Relaxed structures from a DFT study of one Kr atom on free-standing pristine graphene

They can include metastable forms, forms that only their symmetry keeps from distorting, and reference structures, such as a clean host or a free molecule. Many lattices were held, and may come from another functional. Learned potentials proposed many of the starting structures, and made any amorphous part.

A sheet (72 C and 1 Kr atoms), relaxed in r2SCAN+rVV10:
73
Lattice="14.7365 0 0 -7.3683 12.7622 0 0 0 14" pbc="T T F"
C 1.218 0.724 0.024
C 3.674 0.724 0.024
C 6.13 0.724 0.029
C 8.586 0.724 0.032
C 11.042 0.724 0.032
C 13.498 0.724 0.029
C -0.011 1.433 0.029
C 2.445 1.433 0.026
C 4.901 1.433 0.028
C 7.358 1.433 0.031
C 9.814 1.433 0.032
C 12.27 1.433 0.032
C -0.01 2.851 0.032
C 2.446 2.851 0.031
C 4.902 2.851 0.031
C 7.358 2.851 0.031
C 9.814 2.851 0.031
C 12.27 2.851 0.032
C -1.239 3.56 0.032
C 1.217 3.56 0.032
C 3.673 3.56 0.031
C 6.13 3.56 0.03
C 8.586 3.56 0.029
C 11.042 3.56 0.03
C -1.238 4.978 0.03
C 1.218 4.978 0.033
C 3.674 4.978 0.031
C 6.13 4.978 0.028
C 8.586 4.978 0.025
C 11.042 4.978 0.027
C -2.467 5.687 0.026
C -0.011 5.687 0.031
C 2.445 5.687 0.032
C 4.902 5.687 0.029
C 7.358 5.687 0.024
C 9.814 5.687 0.022
C -2.467 7.105 0.022
C -0.011 7.105 0.029
C 2.446 7.105 0.031
C 4.902 7.105 0.026
C 7.358 7.105 0.017
C 9.814 7.105 0.015
C -3.695 7.814 0.015
C -1.239 7.814 0.025
C 1.217 7.814 0.031
C 3.674 7.814 0.029
C 6.13 7.814 0.02
C 8.586 7.814 0.01
C -3.695 9.232 0.01
C -1.239 9.232 0.023
C 1.218 9.232 0.03
C 3.674 9.232 0.029
C 6.13 9.232 0.017
C 8.586 9.232 0.001
C -4.923 9.941 0.001
C -2.467 9.941 0.017
C -0.011 9.941 0.028
C 2.445 9.941 0.031
C 4.902 9.941 0.024
C 7.358 9.941 0.008
C -4.922 11.359 0.009
C -2.467 11.359 0.02
C -0.01 11.359 0.029
C 2.446 11.359 0.031
C 4.902 11.359 0.027
C 7.358 11.359 0.015
C -6.151 12.068 0.015
C -3.695 12.068 0.017
C -1.239 12.068 0.026
C 1.217 12.068 0.031
C 3.674 12.068 0.031
C 6.13 12.068 0.024
Kr 8.824 10.227 3.489

A sheet (72 C and 1 Kr atoms), relaxed in r2SCAN+rVV10:
73
Lattice="14.7365 0 0 -7.3683 12.7622 0 0 0 14" pbc="T T F"
C 1.229 0.71 5.285
C 3.685 0.71 5.299
C 6.141 0.71 5.302
C 8.598 0.71 5.296
C 11.054 0.71 5.279
C 13.51 0.71 5.263
C 0.001 1.419 5.275
C 2.457 1.419 5.294
C 4.913 1.419 5.301
C 7.369 1.419 5.3
C 9.825 1.419 5.289
C 12.282 1.419 5.268
C 0.001 2.837 5.284
C 2.457 2.837 5.296
C 4.913 2.837 5.302
C 7.37 2.837 5.3
C 9.826 2.837 5.291
C 12.282 2.837 5.28
C -1.227 3.546 5.286
C 1.229 3.546 5.294
C 3.685 3.546 5.301
C 6.141 3.546 5.302
C 8.597 3.546 5.298
C 11.053 3.546 5.289
C -1.227 4.964 5.295
C 1.229 4.964 5.299
C 3.685 4.964 5.302
C 6.141 4.964 5.303
C 8.598 4.964 5.3
C 11.054 4.964 5.296
C -2.455 5.673 5.298
C 0.001 5.673 5.299
C 2.457 5.673 5.302
C 4.913 5.673 5.303
C 7.369 5.673 5.302
C 9.825 5.673 5.3
C -2.455 7.091 5.302
C 0.001 7.091 5.303
C 2.457 7.091 5.303
C 4.913 7.091 5.302
C 7.37 7.091 5.301
C 9.826 7.091 5.302
C -3.683 7.8 5.302
C -1.227 7.8 5.303
C 1.229 7.8 5.303
C 3.685 7.8 5.301
C 6.141 7.8 5.3
C 8.597 7.8 5.301
C -3.683 9.218 5.302
C -1.227 9.218 5.304
C 1.229 9.218 5.302
C 3.685 9.218 5.297
C 6.141 9.218 5.294
C 8.598 9.218 5.298
C -4.911 9.927 5.299
C -2.455 9.927 5.303
C 0.001 9.927 5.303
C 2.457 9.927 5.298
C 4.913 9.927 5.292
C 7.369 9.927 5.292
C -4.911 11.345 5.296
C -2.455 11.345 5.303
C 0.001 11.345 5.302
C 2.457 11.345 5.294
C 4.914 11.345 5.282
C 7.369 11.345 5.283
C -6.139 12.054 5.288
C -3.683 12.054 5.299
C -1.227 12.054 5.302
C 1.229 12.054 5.297
C 3.685 12.054 5.284
C 6.141 12.055 5.272
Kr 13.137 0.731 8.737

A sheet (72 C and 1 Kr atoms), relaxed in r2SCAN+rVV10:
73
Lattice="14.7365 0 0 -7.3683 12.7622 0 0 0 14" pbc="T T F"
C 1.253 0.678 5.278
C 3.709 0.677 5.285
C 6.165 0.678 5.285
C 8.622 0.678 5.279
C 11.078 0.678 5.267
C 13.533 0.678 5.261
C 0.025 1.387 5.269
C 2.481 1.387 5.283
C 4.937 1.387 5.286
C 7.393 1.387 5.282
C 9.849 1.387 5.273
C 12.305 1.387 5.258
C 0.025 2.805 5.274
C 2.481 2.805 5.284
C 4.937 2.805 5.286
C 7.394 2.805 5.283
C 9.85 2.805 5.274
C 12.306 2.805 5.263
C -1.203 3.514 5.271
C 1.253 3.514 5.282
C 3.709 3.514 5.286
C 6.165 3.514 5.285
C 8.621 3.514 5.279
C 11.077 3.514 5.271
C -1.203 4.932 5.278
C 1.253 4.931 5.284
C 3.709 4.932 5.287
C 6.165 4.932 5.285
C 8.622 4.932 5.281
C 11.078 4.932 5.276
C -2.431 5.641 5.278
C 0.025 5.641 5.282
C 2.481 5.641 5.286
C 4.937 5.641 5.287
C 7.393 5.641 5.283
C 9.849 5.641 5.279
C -2.431 7.059 5.281
C 0.025 7.059 5.284
C 2.481 7.059 5.287
C 4.937 7.059 5.286
C 7.394 7.059 5.284
C 9.85 7.059 5.281
C -3.659 7.768 5.281
C -1.203 7.768 5.283
C 1.253 7.768 5.286
C 3.709 7.768 5.286
C 6.165 7.768 5.285
C 8.621 7.768 5.282
C -3.659 9.186 5.282
C -1.203 9.186 5.284
C 1.253 9.186 5.285
C 3.709 9.186 5.284
C 6.165 9.186 5.283
C 8.622 9.186 5.282
C -4.887 9.895 5.282
C -2.431 9.895 5.283
C 0.025 9.895 5.284
C 2.481 9.895 5.283
C 4.937 9.895 5.282
C 7.393 9.895 5.281
C -4.887 11.313 5.282
C -2.431 11.313 5.284
C 0.025 11.313 5.283
C 2.481 11.313 5.28
C 4.937 11.313 5.275
C 7.393 11.313 5.278
C -6.116 12.022 5.279
C -3.659 12.022 5.284
C -1.203 12.022 5.285
C 1.253 12.022 5.281
C 3.709 12.022 5.274
C 6.165 12.022 5.271
Kr 13.043 1.528 8.742

A sheet (72 C and 1 Kr atoms), relaxed in r2SCAN+rVV10:
73
Lattice="14.7365 0 0 -7.3683 12.7622 0 0 0 14" pbc="T T F"
Kr -6.272 10.975 5.27
C 1.228 0.712 8.722
C 3.685 0.712 8.716
C 6.141 0.712 8.709
C 8.597 0.712 8.707
C 11.053 0.712 8.71
C 13.509 0.712 8.717
C 0 1.421 8.717
C 2.457 1.421 8.716
C 4.912 1.421 8.711
C 7.369 1.421 8.707
C 9.825 1.421 8.707
C 12.281 1.421 8.711
C 0 2.839 8.711
C 2.457 2.839 8.711
C 4.913 2.839 8.708
C 7.369 2.839 8.706
C 9.825 2.839 8.706
C 12.281 2.839 8.708
C -1.228 3.548 8.708
C 1.228 3.548 8.71
C 3.684 3.548 8.708
C 6.141 3.548 8.706
C 8.597 3.548 8.705
C 11.053 3.548 8.706
C -1.228 4.966 8.706
C 1.229 4.966 8.707
C 3.685 4.966 8.707
C 6.141 4.966 8.706
C 8.597 4.966 8.706
C 11.053 4.966 8.705
C -2.456 5.675 8.705
C 0 5.675 8.706
C 2.456 5.675 8.706
C 4.912 5.675 8.707
C 7.369 5.675 8.707
C 9.825 5.675 8.706
C -2.456 7.093 8.706
C 0 7.093 8.705
C 2.457 7.093 8.706
C 4.913 7.093 8.708
C 7.369 7.093 8.71
C 9.825 7.093 8.709
C -3.684 7.802 8.709
C -1.228 7.802 8.706
C 1.228 7.802 8.706
C 3.684 7.802 8.708
C 6.14 7.803 8.711
C 8.596 7.803 8.712
C -3.684 9.22 8.713
C -1.228 9.22 8.708
C 1.228 9.22 8.706
C 3.685 9.22 8.709
C 6.141 9.22 8.716
C 8.597 9.22 8.72
C -4.912 9.93 8.721
C -2.456 9.929 8.712
C 0 9.929 8.707
C 2.456 9.929 8.708
C 4.913 9.929 8.714
C 7.368 9.93 8.724
C -4.912 11.348 8.726
C -2.456 11.347 8.713
C 0 11.347 8.708
C 2.457 11.347 8.708
C 4.912 11.347 8.715
C 7.369 11.348 8.729
C -6.14 12.056 8.73
C -3.684 12.056 8.719
C -1.228 12.056 8.71
C 1.228 12.056 8.707
C 3.684 12.056 8.711
C 6.141 12.056 8.721
